Relaxed crystal structures

K2CoO3 (Imm2), relaxed in r2SCAN+U:
{"group": "Imm2", "cell": {"a": 16.278, "b": 5.439, "c": 7.171}, "sites": [["K", "4c", 0.4041, 0, 0.819], ["K", "4c", 0.2158, 0, 0.1194], ["K", "4c", 0.1113, 0, 0.6505], ["Co", "2a", 0, 0, 0.0808], ["Co", "4c", 0.3709, 0, 0.4062], ["O", "2a", 0, 0, 0.3276], ["O", "8e", 0.0812, 0.2336, 0.0057], ["O", "4c", 0.2679, 0, 0.4893], ["O", "4c", 0.3749, 0, 0.162]]}

K2CoO3 (P-1), relaxed in r2SCAN+U:
{"group": "P-1", "cell": {"a": 6.416, "b": 5.797, "c": 7.835, "alpha": 89.19, "beta": 120.7, "gamma": 60.63}, "sites": [["K", "2i", 0.3741, 0.7986, 0.8009], ["K", "2i", 0.8653, 0.5628, 0.6609], ["Co", "2i", 0.2433, 0.8896, 0.1846], ["O", "2i", 0.5841, 0.744, 0.228], ["O", "2i", 0.2476, 0.8722, 0.4082], ["O", "2i", 0.9485, 0.2598, -0.0109]]}

K2CoO3 (Cmcm), relaxed in HSE06:
{"group": "Cmcm", "cell": {"a": 9.795, "b": 6.982, "c": 5.28}, "sites": [["K", "8g", 0.1611, 0.6532, 0.25], ["Co", "4c", 0, 0.0752, 0.25], ["O", "4c", 0, 0.3276, 0.25], ["O", "8e", 0.1226, 0, 0]]}

K2CoO3 (C2/m), relaxed in HSE06:
{"group": "C2/m", "cell": {"a": 11.261, "b": 5.901, "c": 7.866, "beta": 126.5}, "sites": [["K", "4i", 0.1883, 0, 0.7994], ["K", "4i", 0.4343, 0, 0.6635], ["Co", "4i", 0.1222, 0, 0.1849], ["O", "4i", 0.2921, 0, 0.229], ["O", "4i", 0.1249, 0, 0.4064], ["O", "4g", 0, 0.2302, 0]]}
